Relaxed structures from a DFT study of HI adsorbed on Ni(111)

They can include metastable forms and reference structures, such as a clean host or a free molecule. Learned potentials proposed many of the starting structures, and made any amorphous part.

A slab (HINi64, net moment 39.4 μB), relaxed in rev-vdW-DF2 with the first 32 atoms held:
66
Lattice="9.8909 0 0 -4.9455 8.5658 0 0 0 22.5" pbc="T T F"
Ni 0 0 6
Ni 2.473 0 6
Ni 4.946 0 6
Ni 7.418 0 6
Ni -1.236 2.141 6
Ni 1.236 2.141 6
Ni 3.709 2.141 6
Ni 6.182 2.141 6
Ni -2.473 4.283 6
Ni 0 4.283 6
Ni 2.473 4.283 6
Ni 4.946 4.283 6
Ni -3.709 6.424 6
Ni -1.236 6.424 6
Ni 1.236 6.424 6
Ni 3.709 6.424 6
Ni 0 1.428 8.019
Ni 2.473 1.428 8.019
Ni 4.946 1.428 8.019
Ni 7.418 1.428 8.019
Ni -1.236 3.569 8.019
Ni 1.236 3.569 8.019
Ni 3.709 3.569 8.019
Ni 6.182 3.569 8.019
Ni -2.473 5.71 8.019
Ni 0 5.71 8.019
Ni 2.473 5.71 8.019
Ni 4.946 5.71 8.019
Ni -3.709 7.852 8.019
Ni -1.236 7.852 8.019
Ni 1.236 7.852 8.019
Ni 3.709 7.852 8.019
Ni 1.234 0.708 10.034
Ni 3.707 0.707 10.031
Ni 6.189 0.708 10.026
Ni 8.664 0.704 10.044
Ni 0.005 2.85 10.027
Ni 7.421 2.848 10.025
Ni 2.48 2.856 10.027
Ni 4.948 2.857 10.027
Ni -1.23 4.993 10.025
Ni 1.243 4.996 10.028
Ni 3.716 5.011 10.049
Ni 6.189 5 10.032
Ni -2.471 7.132 10.03
Ni 0.007 7.136 10.025
Ni 2.488 7.13 10.041
Ni 4.95 7.136 10.049
Ni 2.498 0.006 12.026
Ni 4.936 0.006 12.02
Ni 7.397 0.017 12.05
Ni -1.238 2.149 12.02
Ni 3.714 2.14 12.027
Ni 6.184 2.138 12.023
Ni 1.248 2.157 12.019
Ni -2.452 4.259 12.019
Ni 0.007 4.276 12.024
Ni 2.477 4.264 12.023
Ni 4.954 4.255 12.02
Ni -3.662 6.377 12.049
Ni -1.213 6.411 12.012
Ni 1.219 6.408 12.044
Ni 0.007 0.047 12.068
Ni 3.706 6.419 12.146
H 2.37 7.142 12.966
I 5.281 7.243 14.197

A slab (HINi64, net moment 39.3 μB), relaxed in rev-vdW-DF2 with the first 32 atoms held:
66
Lattice="9.8909 0 0 -4.9455 8.5658 0 0 0 22.5" pbc="T T F"
Ni 0 0 6
Ni 2.473 0 6
Ni 4.946 0 6
Ni 7.418 0 6
Ni -1.236 2.141 6
Ni 1.236 2.141 6
Ni 3.709 2.141 6
Ni 6.182 2.141 6
Ni -2.473 4.283 6
Ni 0 4.283 6
Ni 2.473 4.283 6
Ni 4.946 4.283 6
Ni -3.709 6.424 6
Ni -1.236 6.424 6
Ni 1.236 6.424 6
Ni 3.709 6.424 6
Ni 0 1.428 8.019
Ni 2.473 1.428 8.019
Ni 4.946 1.428 8.019
Ni 7.418 1.428 8.019
Ni -1.236 3.569 8.019
Ni 1.236 3.569 8.019
Ni 3.709 3.569 8.019
Ni 6.182 3.569 8.019
Ni -2.473 5.71 8.019
Ni 0 5.71 8.019
Ni 2.473 5.71 8.019
Ni 4.946 5.71 8.019
Ni -3.709 7.852 8.019
Ni -1.236 7.852 8.019
Ni 1.236 7.852 8.019
Ni 3.709 7.852 8.019
Ni 1.239 0.713 10.03
Ni 3.713 0.714 10.025
Ni 6.186 0.711 10.039
Ni 8.652 0.708 10.035
Ni 7.416 2.848 10.035
Ni 0.002 2.852 10.028
Ni 2.48 2.854 10.029
Ni -1.232 4.992 10.03
Ni 1.243 4.997 10.029
Ni 3.713 4.994 10.029
Ni 6.185 4.993 10.03
Ni -2.468 7.136 10.032
Ni 0.006 7.134 10.025
Ni 4.949 7.136 10.03
Ni 4.962 2.845 10.051
Ni 2.476 7.151 10.051
Ni 1.244 2.14 12.029
Ni 3.695 2.14 12.024
Ni -1.2 2.156 12.008
Ni -2.467 4.293 12.021
Ni 0.007 4.283 12.03
Ni 2.476 4.281 12.03
Ni 4.944 4.291 12.027
Ni -3.704 6.422 12.031
Ni -1.234 6.418 12.03
Ni 1.233 6.407 12.025
Ni 3.721 6.412 12.028
Ni -0.029 8.545 12.011
Ni -4.927 8.558 12.022
Ni -2.473 8.562 12.03
Ni 6.174 2.157 12.087
Ni 2.49 8.544 12.088
I 6.638 0.977 14.358
H 7.981 1.785 14.978

A slab (HINi64, net moment 39.1 μB), relaxed in rev-vdW-DF2 with the first 32 atoms held:
66
Lattice="9.8909 0 0 -4.9455 8.5658 0 0 0 22.5" pbc="T T F"
Ni 0 0 6
Ni 2.473 0 6
Ni 4.946 0 6
Ni 7.418 0 6
Ni -1.236 2.141 6
Ni 1.236 2.141 6
Ni 3.709 2.141 6
Ni 6.182 2.141 6
Ni -2.473 4.283 6
Ni 0 4.283 6
Ni 2.473 4.283 6
Ni 4.946 4.283 6
Ni -3.709 6.424 6
Ni -1.236 6.424 6
Ni 1.236 6.424 6
Ni 3.709 6.424 6
Ni 0 1.428 8.019
Ni 2.473 1.428 8.019
Ni 4.946 1.428 8.019
Ni 7.418 1.428 8.019
Ni -1.236 3.569 8.019
Ni 1.236 3.569 8.019
Ni 3.709 3.569 8.019
Ni 6.182 3.569 8.019
Ni -2.473 5.71 8.019
Ni 0 5.71 8.019
Ni 2.473 5.71 8.019
Ni 4.946 5.71 8.019
Ni -3.709 7.852 8.019
Ni -1.236 7.852 8.019
Ni 1.236 7.852 8.019
Ni 3.709 7.852 8.019
Ni 1.242 0.714 10.029
Ni 3.716 0.719 10.031
Ni 6.188 0.725 10.042
Ni 8.658 0.716 10.031
Ni 0.002 2.856 10.028
Ni 2.479 2.856 10.027
Ni 4.957 2.855 10.048
Ni 7.419 2.857 10.036
Ni -1.24 4.993 10.033
Ni 1.243 4.997 10.023
Ni 6.182 4.987 10.046
Ni -2.47 7.135 10.028
Ni 0.006 7.139 10.023
Ni 2.479 7.134 10.024
Ni 4.95 7.134 10.029
Ni 3.732 4.985 10.054
Ni -1.205 2.128 12.027
Ni 1.231 2.132 12.025
Ni 3.687 2.118 12.045
Ni -2.41 4.319 12.047
Ni 0.023 4.293 12.013
Ni 2.445 4.298 12.037
Ni -3.705 6.449 12.02
Ni -1.217 6.444 12.02
Ni 1.241 6.43 12.021
Ni 3.71 6.444 12.027
Ni 2.488 8.543 12.023
Ni -4.935 8.565 12.028
Ni -2.468 8.563 12.026
Ni 0.001 8.556 12.021
Ni 6.207 2.078 12.068
Ni 4.933 4.301 12.136
H 3.599 3.566 12.947
I 6.451 3.505 14.176

A slab (HINi64, net moment 39.4 μB), relaxed in rev-vdW-DF2 with the first 32 atoms held:
66
Lattice="9.8909 0 0 -4.9455 8.5658 0 0 0 22.5" pbc="T T F"
Ni 0 0 6
Ni 2.473 0 6
Ni 4.946 0 6
Ni 7.418 0 6
Ni -1.236 2.141 6
Ni 1.236 2.141 6
Ni 3.709 2.141 6
Ni 6.182 2.141 6
Ni -2.473 4.283 6
Ni 0 4.283 6
Ni 2.473 4.283 6
Ni 4.946 4.283 6
Ni -3.709 6.424 6
Ni -1.236 6.424 6
Ni 1.236 6.424 6
Ni 3.709 6.424 6
Ni 0 1.428 8.019
Ni 2.473 1.428 8.019
Ni 4.946 1.428 8.019
Ni 7.418 1.428 8.019
Ni -1.236 3.569 8.019
Ni 1.236 3.569 8.019
Ni 3.709 3.569 8.019
Ni 6.182 3.569 8.019
Ni -2.473 5.71 8.019
Ni 0 5.71 8.019
Ni 2.473 5.71 8.019
Ni 4.946 5.71 8.019
Ni -3.709 7.852 8.019
Ni -1.236 7.852 8.019
Ni 1.236 7.852 8.019
Ni 3.709 7.852 8.019
Ni 1.24 0.712 10.032
Ni 3.714 0.712 10.028
Ni 6.186 0.723 10.047
Ni 8.657 0.713 10.03
Ni 4.957 2.849 10.044
Ni 7.414 2.85 10.044
Ni 0.001 2.853 10.031
Ni 2.479 2.853 10.03
Ni -1.232 4.993 10.028
Ni 1.24 4.994 10.03
Ni 3.714 4.991 10.031
Ni 6.186 4.993 10.029
Ni -2.468 7.135 10.032
Ni 0.006 7.137 10.03
Ni 2.475 7.137 10.03
Ni 4.949 7.136 10.032
Ni -1.216 2.137 12.023
Ni 1.239 2.139 12.03
Ni 3.694 2.136 12.02
Ni -2.46 4.3 12.019
Ni 0.005 4.283 12.029
Ni 2.473 4.282 12.029
Ni 4.941 4.298 12.021
Ni -3.705 6.426 12.031
Ni -1.232 6.421 12.03
Ni 1.239 6.419 12.03
Ni 3.712 6.422 12.03
Ni -0.006 8.549 12.019
Ni 2.485 8.547 12.021
Ni -4.939 8.561 12.03
Ni -2.472 8.561 12.03
Ni 6.184 2.131 12.116
I 6.267 2.489 14.622
H 5.729 1.056 15.272
